Relaxed surfaces of CrGe2 (P6222)

Miller indices refer to the conventional cell with roughly a = 4.6 Å, c = 6.6 Å. A slab's termination, or an adsorbate's site, needn't be the most stable one. Unless it was free, the lattice is the bulk crystal's, which may come from another functional.

A (10-12) slab (15 Cr and 30 Ge atoms), relaxed in PBEsol:
45
Lattice="4.6212 0 0 0 10.3447 0 0 0 26.9475" pbc="T T F"
Ge 4.46 2.19 6.981
Ge 0.919 4.463 7.254
Ge 3.226 10.151 7.576
Cr 0.96 0.27 8.177
Ge 2.559 7.67 8.197
Cr 2.284 2.902 8.588
Ge 3.562 4.999 9.12
Cr 1.237 5.9 9.058
Ge 0.288 8.431 9.172
Ge 4.59 2.04 9.443
Ge 2.415 0.677 10.037
Ge 1.314 3.851 10.593
Cr 3.505 7.094 10.644
Cr 0.022 10.144 11.011
Ge 1.197 6.301 11.393
Cr 3.435 2.623 11.462
Ge 2.242 8.979 11.573
Ge 3.502 5.022 12.048
Ge 1.171 1.625 12.188
Ge 4.57 8.065 12.696
Ge 3.442 0.502 13.036
Cr 1.184 3.977 13.089
Cr 2.369 6.919 13.474
Ge 3.442 2.992 13.911
Cr 1.184 9.861 13.858
Ge 4.57 5.774 14.252
Ge 1.171 1.869 14.76
Ge 3.502 8.817 14.899
Ge 2.242 4.859 15.375
Cr 3.435 0.871 15.485
Ge 1.197 7.538 15.555
Cr 0.022 3.695 15.937
Cr 3.505 6.744 16.303
Ge 1.314 9.988 16.355
Ge 2.415 2.817 16.91
Ge 4.59 1.454 17.505
Ge 0.288 5.408 17.776
Ge 3.562 8.84 17.827
Cr 1.237 7.939 17.89
Cr 2.284 0.592 18.36
Cr 0.96 3.224 18.77
Ge 2.559 6.169 18.75
Ge 3.226 3.688 19.371
Ge 0.919 9.376 19.694
Ge 4.46 1.304 19.967

A (11-21) slab (15 Cr and 30 Ge atoms), relaxed in PBEsol:
45
Lattice="8.0189 0 0 4.0243 6.936 0 0 0 23.7463" pbc="T T F"
Ge 5.185 6.913 6.955
Ge 6.51 4.528 7.124
Ge 5.866 0.614 7.175
Ge 3.647 4.877 7.187
Cr 7.914 2.242 7.448
Ge 2.44 2.063 7.564
Cr 4.843 2.797 7.723
Ge 9.051 4.495 7.778
Cr 7.639 6.704 7.966
Ge 7.766 0.527 9.154
Ge 6.566 2.965 9.408
Cr 5.201 5.293 9.388
Ge 3.341 3.529 9.579
Ge 4.766 1.161 9.675
Cr 10.044 5.751 9.733
Ge 2.234 0.612 9.946
Ge 7.626 5.181 10.015
Cr 8.96 2.843 10.057
Cr 6.486 1.417 11.527
Ge 5.098 3.721 11.527
Ge 3.829 6.078 11.487
Cr 3.364 1.925 11.873
Ge 10.058 4.225 11.873
Ge 8.703 6.577 11.873
Ge 0.94 1.326 12.219
Cr 6.26 5.905 12.219
Ge 7.557 3.607 12.259
Cr 3.786 4.482 13.689
Ge 10.452 6.809 13.731
Ge 5.066 2.243 13.8
Cr 8.746 5.003 14.013
Ge 3.321 0.329 14.071
Ge 1.988 2.749 14.167
Ge 4.881 6.614 14.338
Cr 7.548 2.026 14.359
Ge 6.388 4.352 14.592
Cr 5.103 0.625 15.781
Cr 1.867 1.083 16.024
Ge 10.33 5.231 15.969
Ge 3.708 2.793 16.183
Cr 4.83 5.085 16.298
Ge 7.553 0.51 16.622
Ge 8.687 3.162 16.559
Ge 7.266 6.038 16.571
Ge 6.155 2.853 16.791

A (10-11) slab (9 Cr and 18 Ge atoms), relaxed in PBEsol:
27
Lattice="4.6212 0 0 2.3106 7.6788 0 0 0 24.5143" pbc="T T F"
Ge 0.483 0.52 7.164
Ge 5.159 4.72 7.558
Ge 2.725 1.663 7.822
Cr 5.861 6.906 8.457
Cr 2.426 3.886 8.961
Ge 3.524 6.104 8.987
Cr 1.262 0.861 9.628
Ge 4.674 3.041 9.62
Ge 5.83 5.314 10.546
Ge 3.57 0.296 10.57
Ge 2.388 2.476 11.123
Ge 3.543 7.041 11.62
Cr 3.584 4.556 11.685
Cr 4.774 1.644 12.256
Cr 5.896 6.41 12.829
Ge 1.232 3.926 12.895
Ge 2.388 0.811 13.391
Ge 3.569 2.991 13.941
Ge 3.52 5.652 13.969
Ge 4.675 0.245 14.896
Cr 1.262 2.426 14.885
Ge 5.835 4.861 15.533
Cr 4.738 7.08 15.552
Cr 3.551 4.055 16.057
Ge 2.725 1.622 16.689
Ge 2.859 6.24 16.959
Ge 5.105 2.763 17.35

A (0001) slab (6 Cr and 12 Ge atoms), relaxed in PBEsol:
18
Lattice="4.6212 0 0 -2.3106 4.002 0 0 0 25.2024" pbc="T T F"
Ge 3.454 0.754 7.02
Ge -1.143 3.248 7.02
Cr 1.155 2.001 7.392
Ge 1.162 0.606 9.309
Ge 1.149 3.396 9.309
Cr -1.155 2.001 9.404
Cr 2.311 0 11.528
Ge 0.013 1.343 11.507
Ge 2.297 2.659 11.507
Ge 3.451 0.66 13.695
Cr 1.155 2.001 13.675
Ge -1.141 3.342 13.695
Cr -1.155 2.001 15.798
Ge 1.106 0.703 15.893
Ge 1.205 3.299 15.893
Cr 2.311 0 17.81
Ge -0.069 1.388 18.182
Ge 2.379 2.614 18.182

A (10-12) slab (15 Cr and 30 Ge atoms), relaxed in PBEsol with the first 18 atoms held:
45
Lattice="4.6212 0 0 0 10.3447 0 0 0 26.5478" pbc="T T F"
Cr 0 10.016 10.948
Cr 3.466 2.603 11.37
Ge 1.168 6.057 11.366
Ge 2.311 8.973 11.802
Ge 1.143 1.577 12.211
Ge 3.453 5.014 12.22
Ge 0 7.963 12.629
Ge 3.478 0.533 13.065
Cr 1.155 3.987 13.06
Cr 2.311 6.919 13.483
Ge 3.478 2.961 13.901
Cr 1.155 9.852 13.905
Ge 0 5.876 14.337
Ge 3.453 8.825 14.746
Ge 1.143 1.917 14.755
Ge 2.311 4.866 15.164
Cr 3.466 0.891 15.596
Ge 1.168 7.782 15.6
Ge 0.88 8.058 7.043
Ge 3.228 0.955 7.139
Ge 0.21 3.897 7.511
Ge 3.393 6.74 7.908
Cr 1.127 10.286 8.223
Cr 2.315 2.836 8.585
Ge 3.482 9.224 8.679
Cr 1.125 5.804 8.932
Ge 4.602 1.857 9.112
Ge 3.454 4.777 9.534
Ge 1.14 8.161 9.622
Ge 2.364 0.742 10.129
Ge 1.128 3.654 10.546
Cr 3.477 7.107 10.574
Cr 0.055 3.788 15.831
Cr 3.453 6.823 16.281
Ge 1.107 10.185 16.386
Ge 2.513 2.867 16.868
Ge 3.492 8.929 17.633
Ge 0.128 5.451 17.695
Cr 1.175 7.995 17.904
Ge 0.026 1.527 18.082
Cr 2.34 0.611 18.237
Ge 2.346 5.999 18.593
Cr 1.198 3.573 18.708
Ge 3.484 3.512 19.396
Ge 0.565 9.698 19.498

A (11-22) slab (18 Cr and 36 Ge atoms), relaxed in PBEsol:
54
Lattice="8.0189 0 0 0 8.0041 0 0 0 24.3715" pbc="T T F"
Ge 3.819 7.818 6.92
Ge 5.7 1.702 6.96
Ge 3.043 4.566 7.062
Ge 5.756 6.262 7.085
Cr 3.353 2.144 7.363
Ge 7.997 7.428 7.391
Cr 5.501 3.957 7.74
Ge 7.873 4.644 7.79
Cr 7.886 1.971 8.001
Ge 1.776 0.553 8.741
Ge 1.723 3.323 8.979
Cr 1.624 5.935 8.997
Ge 4.121 5.489 9.172
Ge 6.469 0.507 9.338
Cr 4.057 0.003 9.49
Ge 4.179 2.645 9.482
Cr 6.545 5.948 9.738
Ge 6.6 3.24 9.779
Ge 0.255 7.389 10.826
Cr 0.287 1.955 10.949
Ge 0.339 4.671 10.917
Ge 2.67 1.293 11.18
Ge 2.718 6.617 11.215
Cr 2.703 3.949 11.292
Ge 5.091 4.689 11.53
Cr 5.142 1.994 11.643
Ge 5.209 7.37 11.556
Cr 6.931 5.996 12.729
Ge 6.982 0.687 12.841
Ge 6.863 3.368 12.816
Cr 1.351 7.951 13.079
Ge 1.336 2.615 13.156
Ge 1.384 5.295 13.191
Cr 3.767 5.957 13.423
Ge 3.715 0.669 13.454
Ge 3.799 3.387 13.546
Cr 5.528 1.946 14.633
Ge 5.472 7.242 14.593
Cr 8.016 4.005 14.881
Ge 7.893 6.647 14.89
Ge 5.604 4.509 15.034
Ge 7.952 1.487 15.2
Cr 2.43 1.933 15.374
Ge 2.33 7.325 15.392
Ge 2.278 4.555 15.63
Cr 4.187 5.973 16.37
Ge 4.2 0.642 16.581
Cr 6.572 7.959 16.631
Ge 4.076 3.426 16.98
Cr 0.701 6.146 17.008
Ge 1.011 0.564 17.31
Ge 6.317 2.26 17.287
Ge 6.373 5.704 17.411
Ge 0.235 3.816 17.452

A (11-20) slab (30 Cr and 60 Ge atoms), relaxed in PBEsol:
90
Lattice="8.0041 0 0 0 13.1069 0 0 0 25.8329" pbc="T T F"
Ge 5.392 0.3 7.019
Ge 2.612 12.807 7.019
Cr 0 0 7.372
Ge 0.639 2.216 7.918
Ge 7.365 10.89 7.918
Ge 3.415 2.079 8.226
Ge 4.672 4.403 8.243
Ge 7.407 4.372 8.164
Ge 0.597 8.735 8.164
Ge 3.332 8.704 8.243
Ge 4.589 11.028 8.226
Cr 6.038 2.231 8.451
Cr 2.039 4.169 8.515
Cr 5.965 8.938 8.515
Cr 1.966 10.876 8.451
Ge 6.455 6.531 9.041
Ge 1.549 6.576 9.041
Ge 1.373 0.109 9.402
Ge 6.631 12.998 9.402
Cr 4.002 0 9.518
Cr 4.002 6.553 9.474
Ge 7.426 2.153 10.519
Ge 0.652 4.441 10.522
Ge 7.353 8.666 10.522
Ge 0.578 10.954 10.519
Ge 4.708 2.179 10.604
Ge 3.349 4.331 10.592
Cr 6.022 4.352 10.603
Cr 1.982 8.755 10.603
Ge 4.655 8.775 10.592
Ge 3.296 10.928 10.604
Cr 2.032 2.166 10.671
Cr 5.972 10.941 10.671
Ge 2.615 6.557 11.651
Ge 5.39 6.55 11.651
Cr 0 0 11.831
Ge 5.363 0.014 11.81
Cr 0 6.553 11.754
Ge 2.641 13.092 11.81
Ge 0.677 2.162 12.911
Cr 6.014 2.19 12.932
Cr 2.012 4.364 12.901
Ge 4.679 4.391 12.922
Ge 7.357 4.359 12.877
Ge 0.647 8.748 12.877
Ge 3.326 8.716 12.922
Cr 5.992 8.743 12.901
Cr 1.99 10.917 12.932
Ge 7.328 10.945 12.911
Ge 3.355 2.195 12.956
Ge 4.649 10.912 12.956
Ge 1.361 6.539 14.023
Cr 4.002 6.553 14.002
Ge 6.643 6.568 14.023
Cr 4.002 0 14.079
Ge 1.387 0.003 14.182
Ge 6.617 13.104 14.182
Cr 2.02 2.201 15.23
Ge 7.351 2.222 15.241
Ge 0.706 4.374 15.229
Cr 6.034 4.387 15.162
Cr 1.97 8.72 15.162
Ge 7.298 8.733 15.229
Ge 0.653 10.885 15.241
Cr 5.984 10.906 15.23
Ge 4.654 2.112 15.311
Ge 3.424 4.401 15.314
Ge 4.58 8.706 15.314
Ge 3.351 10.995 15.311
Cr 0 6.553 16.315
Cr 0 0 16.359
Ge 5.375 6.445 16.431
Ge 2.629 6.662 16.431
Ge 2.453 0.023 16.792
Ge 5.551 13.084 16.792
Cr 6.041 2.385 17.318
Cr 1.963 10.722 17.318
Cr 2.036 4.322 17.382
Cr 5.968 8.785 17.382
Ge 0.67 2.15 17.59
Ge 7.417 4.474 17.607
Ge 0.587 8.632 17.607
Ge 7.335 10.957 17.59
Ge 3.405 2.181 17.669
Ge 4.599 10.926 17.669
Ge 4.641 4.337 17.915
Ge 3.363 8.77 17.915
Cr 4.002 6.553 18.461
Ge 1.39 6.254 18.814
Ge 6.614 6.853 18.814
